Relaxed surfaces of TePd5 (P-62m)

Miller indices refer to the conventional cell with roughly a = 4.9 Å, c = 4.6 Å. A slab's termination, or an adsorbate's site, needn't be the most stable one. Unless it was free, the lattice is the bulk crystal's, which may come from another functional.

A (0001) slab (10 Pd and 2 Te atoms), relaxed in RPBE with the first 6 atoms held:
12
Lattice="4.9685 0 0 -2.4842 4.3028 0 0 0 21.3436" pbc="T T F"
Pd 1.649 0 5.931
Pd -0.825 1.428 5.931
Pd 1.66 2.874 5.931
Te 0 0 8.245
Pd 2.484 1.434 8.245
Pd 0 2.869 8.245
Pd 1.658 0 10.603
Pd -0.829 1.436 10.603
Pd 1.655 2.867 10.603
Te 0 0 12.866
Pd 2.484 1.434 12.945
Pd 0 2.869 12.945

A (0001) slab with C added as an adsorbate (1 C, 10 Pd and 2 Te atoms), relaxed in RPBE with the first 6 atoms held:
13
Lattice="4.9685 0 0 -2.4842 4.3028 0 0 0 21.3436" pbc="T T F"
Pd 2.484 1.434 5.903
Pd 0 2.869 5.903
Te 0 0 5.987
Pd 1.667 0 8.245
Pd -0.834 1.444 8.245
Pd 1.651 2.859 8.245
Te 0 0 10.342
Pd 2.484 1.434 10.763
Pd 0 2.869 10.763
Pd 1.699 0 13.174
Pd -0.849 1.471 13.174
Pd 1.635 2.832 13.174
C 0 0 13.956

A (0001) slab with C added as an adsorbate (1 C, 10 Pd and 2 Te atoms), relaxed in RPBE with the first 6 atoms held:
13
Lattice="4.9685 0 0 -2.4842 4.3028 0 0 0 21.3436" pbc="T T F"
Pd 2.484 1.434 5.903
Pd 0 2.869 5.903
Te 0 0 5.987
Pd 1.667 0 8.245
Pd -0.834 1.444 8.245
Pd 1.651 2.859 8.245
Te 0.006 0.009 10.409
Pd 2.459 1.453 10.706
Pd -0.012 2.874 10.679
Pd -0.705 1.354 13.044
Pd 1.772 2.723 13.212
Pd -0.705 4.193 13.195
C 0.993 4.237 13.997

A (0001) slab with C added as an adsorbate (1 C, 10 Pd and 2 Te atoms), relaxed in RPBE with the first 6 atoms held:
13
Lattice="4.9685 0 0 -2.4842 4.3028 0 0 0 21.3436" pbc="T T F"
Pd 2.484 1.434 5.903
Pd 0 2.869 5.903
Te 0 0 5.987
Pd 1.667 0 8.245
Pd -0.834 1.444 8.245
Pd 1.651 2.859 8.245
Te 0 0 10.424
Pd 0 2.869 10.623
Pd 2.484 1.434 10.722
Pd 1.65 0.024 13.114
Pd 4.123 1.417 13.114
Pd 1.68 2.862 13.114
C 0 2.869 13.956

A (0001) slab (10 Pd and 2 Te atoms), relaxed in RPBE with the first 6 atoms held:
12
Lattice="4.9685 0 0 -2.4842 4.3028 0 0 0 21.3436" pbc="T T F"
Pd 2.484 1.434 5.903
Pd 0 2.869 5.903
Te 0 0 5.987
Pd 1.667 0 8.245
Pd -0.834 1.444 8.245
Pd 1.651 2.859 8.245
Pd 2.484 1.434 10.597
Pd 0 2.869 10.597
Te 0 0 10.661
Pd 1.654 0 12.935
Pd -0.827 1.433 12.935
Pd 1.657 2.87 12.935
